Relaxed structures from a DFT study of an ordered monolayer of the phosphonic acid C6H7O3P (R-PO(OH)2 → RPO3H* + H*, R = phenyl, H* on a surface anion) on bare monoclinic HfO2(-111)

They can include metastable forms, forms that only their symmetry keeps from distorting, and reference structures, such as a clean host or a free molecule. Many lattices were held, and may come from another functional. Learned potentials proposed many of the starting structures, and made any amorphous part.

A slab (12 C, 14 H, 12 Hf, 30 O and 2 P atoms), relaxed in rev-vdW-DF2 with the first 12 atoms held:
70
Lattice="6.2653 3.6776 0 -5.6051 3.6776 0 0 0 36" pbc="T T F"
O -3.946 3.174 1
O 4.985 4.093 1.448
O -1.22 4.177 1.553
Hf -2.428 2.306 1.904
O 2.559 4.306 1.949
O 1.771 1.988 2.135
Hf 3.791 2.556 2.16
Hf 0.645 3.773 2.445
Hf -5.026 3.994 2.425
O 0.221 5.776 2.943
O -0.571 2.208 3.154
O -3.358 3.061 3.492
O 3.731 2.909 4.126
O 1.037 3.843 4.503
O 0.238 0.277 4.74
Hf -0.119 5.704 5.044
O -1.395 4.102 5.204
Hf -0.28 2.262 5.289
Hf -3.341 3.494 5.489
O -2.215 1.677 5.567
Hf 2.782 3.787 5.758
O 1.791 1.825 6.066
O 1.619 5.601 6.275
O 4.487 2.867 6.614
O -0.237 2.737 7.309
O -3.002 3.512 7.656
O 2.466 3.737 7.879
Hf 1.453 1.739 8.172
O 0.218 0.142 8.418
Hf 1.975 5.696 8.479
Hf 4.503 3.173 8.633
O 0.067 5.114 8.726
Hf -1.246 3.582 8.901
O -2.165 1.571 9.12
O -2.37 5.349 9.213
O 0.439 2.648 9.777
H -2.066 1.448 10.098
H 0.6 2.077 10.576
O 2.05 5.97 10.575
O 4.808 3.473 10.806
O -1.971 3.329 11.019
O 1.519 1.01 11.452
P -3.48 3.285 11.494
H -1.007 4.285 11.787
H 2.367 1.954 11.933
P 4.533 2.771 12.134
O -0.433 5.011 12.221
H -0.739 1.82 12.421
O 3.013 2.669 12.429
H 1.903 4.507 12.838
C -3.502 2.762 13.212
C -0.653 1.322 13.386
C 5.232 3.662 13.513
C 2.316 5.173 13.589
H -2.725 4.662 13.927
C -3.028 3.649 14.195
H 0.111 3.07 14.376
C -0.176 2.022 14.492
C -0.291 6.707 14.763
C 2.418 4.761 14.919
H -0.583 5.658 14.865
H 2.115 3.746 15.191
C -2.951 3.24 15.522
C -0.089 1.391 15.731
C 5.783 3.734 15.868
C 2.927 5.626 15.884
H -2.576 3.934 16.279
H 0.283 1.941 16.601
H 0.252 6.914 16.837
H 3.021 5.296 16.922

A slab (12 C, 14 H, 12 Hf, 30 O and 2 P atoms), relaxed in rev-vdW-DF2 with the first 12 atoms held:
70
Lattice="6.2653 3.6776 0 -5.6051 3.6776 0 0 0 36" pbc="T T F"
O -3.946 3.174 1
O 4.985 4.093 1.448
O -1.22 4.177 1.553
Hf -2.428 2.306 1.904
O 2.559 4.306 1.949
O 1.771 1.988 2.135
Hf 3.791 2.556 2.16
Hf 0.645 3.773 2.445
Hf -5.026 3.994 2.425
O 0.221 5.776 2.943
O -0.571 2.208 3.154
O -3.358 3.061 3.492
O 3.732 2.897 4.131
O 1.037 3.858 4.506
O 0.225 0.257 4.742
Hf -0.123 5.705 5.058
O -1.392 4.096 5.207
Hf -0.287 2.256 5.277
O -2.224 1.672 5.549
Hf -3.333 3.493 5.484
Hf 2.79 3.765 5.764
O 1.768 1.82 6.005
O 1.639 5.596 6.299
O 4.477 2.859 6.641
O -0.25 2.668 7.308
O -3.007 3.661 7.663
O 2.374 3.615 7.875
Hf 1.411 1.721 8.123
Hf 1.966 5.625 8.427
O -5.382 3.765 8.46
Hf 4.516 3.279 8.68
O 0.005 5.048 8.741
O -2.251 1.562 8.806
Hf -1.282 3.442 8.953
O -2.456 5.364 9.45
O 0.412 2.512 9.818
H 2.99 1.884 10.413
H 0.3 1.845 10.531
O 1.98 5.64 10.621
O 4.84 3.496 10.792
O -2.037 3.113 10.952
H 0.64 5.076 11.397
P -3.442 2.906 11.505
O -4.193 4.302 11.522
H 2.048 1.345 11.917
O -0.198 4.962 11.944
P -1.009 6.325 12.045
O 3.126 2.293 12.215
H -0.716 1.72 12.589
H 2.056 4.083 12.949
C -3.446 2.411 13.228
C -0.647 1.134 13.507
C 5.216 3.472 13.517
C 2.4 4.829 13.663
H -2.704 4.36 13.839
C -3.008 3.363 14.167
C -0.182 1.73 14.678
H 0.119 2.781 14.656
H -0.623 5.362 14.72
C -0.328 6.416 14.711
C 2.477 4.502 15.018
H 2.194 3.497 15.342
C -2.951 3.032 15.515
C -0.131 1.002 15.866
C 2.941 5.433 15.942
C 0.119 7.022 15.883
H -2.603 3.774 16.239
H 0.227 1.475 16.784
H 0.167 6.444 16.809
H 3.014 5.166 16.999

A slab (12 C, 14 H, 12 Hf, 30 O and 2 P atoms), relaxed in rev-vdW-DF2 with the first 12 atoms held:
70
Lattice="6.2653 3.6776 0 -5.6051 3.6776 0 0 0 36" pbc="T T F"
O -3.946 3.174 1
O 4.985 4.093 1.448
O -1.22 4.177 1.553
Hf -2.428 2.306 1.904
O 2.559 4.306 1.949
O 1.771 1.988 2.135
Hf 3.791 2.556 2.16
Hf 0.645 3.773 2.445
Hf -5.026 3.994 2.425
O 0.221 5.776 2.943
O -0.571 2.208 3.154
O -3.358 3.061 3.492
O 3.73 2.903 4.135
O 1.036 3.849 4.508
O 0.23 0.274 4.742
Hf -0.126 5.711 5.065
O -1.393 4.1 5.224
Hf -0.285 2.271 5.291
O -2.215 1.673 5.539
Hf -3.346 3.475 5.465
Hf 2.79 3.792 5.776
O 1.799 1.817 6.016
O 1.622 5.597 6.284
O 4.498 2.89 6.654
O -0.227 2.697 7.337
O -3.036 3.514 7.595
O 2.407 3.691 7.89
Hf 1.482 1.682 8.063
O 0.216 0.152 8.517
Hf 2.016 5.675 8.498
Hf 4.501 3.212 8.696
O 0.103 5.04 8.785
Hf -1.334 3.529 8.903
O -2.176 1.551 9.077
O -2.398 5.313 9.095
O 0.525 2.544 9.941
O -4.065 2.68 10.528
H 0.929 3.31 10.514
H 0.339 1.81 10.57
O 4.595 2.823 10.983
O -1.345 3.926 11.036
O 1.651 4.179 11.61
H 4.251 4.181 11.569
P -1.652 5.263 11.696
O 2.396 1.804 11.802
P 2.482 5.474 11.753
H 2.149 2.806 11.854
O 3.99 5.076 11.994
H -0.036 0.285 12.408
C -4.103 2.72 13.259
H 0.166 3.539 13.294
C -5.066 3.732 13.304
C -1.196 5.201 13.443
H 3.034 3.13 13.936
C -0.31 4.254 13.965
C 3.768 2.416 14.318
C -3.357 2.43 14.414
H 3.675 5.334 14.379
C 0.316 0.76 14.484
H -0.441 1.545 14.503
C -0.028 4.236 15.332
C -3.579 3.139 15.592
C -4.547 4.144 15.628
C 4.052 2.398 15.68
H 0.682 3.503 15.726
C -0.638 5.152 16.19
H 3.554 3.109 16.347
H -2.982 2.916 16.48
H 0.884 1.025 16.552
H -0.404 5.143 17.257

A slab (6 C, 7 H, 12 Hf, 27 O and 1 P atoms), relaxed in rev-vdW-DF2 with the first 12 atoms held:
53
Lattice="6.2653 3.6776 0 -5.6051 3.6776 0 0 0 36" pbc="T T F"
O -3.946 3.174 1
O 4.985 4.093 1.448
O -1.22 4.177 1.553
Hf -2.428 2.306 1.904
O 2.559 4.306 1.949
O 1.771 1.988 2.135
Hf 3.791 2.556 2.16
Hf 0.645 3.773 2.445
Hf -5.026 3.994 2.425
O 0.221 5.776 2.943
O -0.571 2.208 3.154
O -3.358 3.061 3.492
O 3.727 2.889 4.135
O 1.035 3.855 4.505
O 0.224 0.251 4.743
Hf -0.125 5.701 5.056
O -1.389 4.092 5.228
Hf -0.284 2.249 5.274
O -2.225 1.669 5.53
Hf -3.333 3.487 5.484
Hf 2.79 3.757 5.777
O 1.77 1.814 6.004
O 1.634 5.583 6.299
O 4.483 2.875 6.642
O -0.224 2.65 7.312
O -3.044 3.677 7.663
O 2.371 3.563 7.91
Hf 1.407 1.695 8.147
Hf 1.931 5.618 8.434
O -2.229 1.561 8.585
O -5.408 3.755 8.616
Hf 4.476 3.24 8.687
O -0.055 5.055 8.708
Hf -1.289 3.391 8.936
O -2.473 5.244 9.548
O 0.484 2.559 9.827
H 3.034 1.838 10.484
O 2.131 5.399 10.497
H 0.255 2.102 10.656
O 4.161 3.825 10.774
O -1.872 2.761 10.909
P 3.511 5.181 11.177
H -4.494 3.039 12.894
C 3.219 5.109 12.947
H 4.582 3.47 13.293
C 2.313 6.009 13.528
C 3.893 4.183 13.753
C 2.091 5.986 14.904
C 3.669 4.164 15.131
H 1.383 6.687 15.352
C 2.771 5.065 15.707
H 4.192 3.437 15.756
H 2.595 5.047 16.784

A slab (6 C, 7 H, 12 Hf, 27 O and 1 P atoms), relaxed in rev-vdW-DF2 with the first 12 atoms held:
53
Lattice="6.2653 3.6776 0 -5.6051 3.6776 0 0 0 36" pbc="T T F"
O -3.946 3.174 1
O 4.985 4.093 1.448
O -1.22 4.177 1.553
Hf -2.428 2.306 1.904
O 2.559 4.306 1.949
O 1.771 1.988 2.135
Hf 3.791 2.556 2.16
Hf 0.645 3.773 2.445
Hf -5.026 3.994 2.425
O 0.221 5.776 2.943
O -0.571 2.208 3.154
O -3.358 3.061 3.492
O 3.731 2.911 4.137
O 1.039 3.846 4.506
O 0.234 0.272 4.738
Hf -0.13 5.709 5.073
O -1.394 4.101 5.208
Hf -0.276 2.258 5.267
Hf -3.346 3.493 5.471
O -2.213 1.68 5.562
Hf 2.795 3.78 5.783
O 1.786 1.828 6.055
O 1.63 5.594 6.284
O 4.48 2.875 6.661
O -0.22 2.722 7.293
O -3.03 3.575 7.593
O 2.419 3.683 7.932
Hf 1.491 1.712 8.163
O 0.204 0.176 8.447
Hf 1.998 5.697 8.468
Hf 4.474 3.237 8.741
O 0.06 5.073 8.71
Hf -1.283 3.505 8.782
O -2.233 1.636 9.086
O -2.399 5.277 9.304
O 0.386 2.604 9.939
H 0.911 3.328 10.339
O 1.875 6.034 10.552
O 5.036 3.176 10.794
H 0.487 1.475 11.233
P 0.806 6.698 11.445
O 0.644 0.763 11.935
H 2.214 4.302 12.285
C 0.65 5.667 12.899
C 1.428 4.505 13.019
H 4.647 3.165 13.749
C -0.345 5.944 13.849
H 1.783 2.697 14.14
C 1.198 3.617 14.071
C -0.558 5.061 14.907
C 0.206 3.895 15.013
H -1.333 5.276 15.645
H 0.02 3.195 15.83
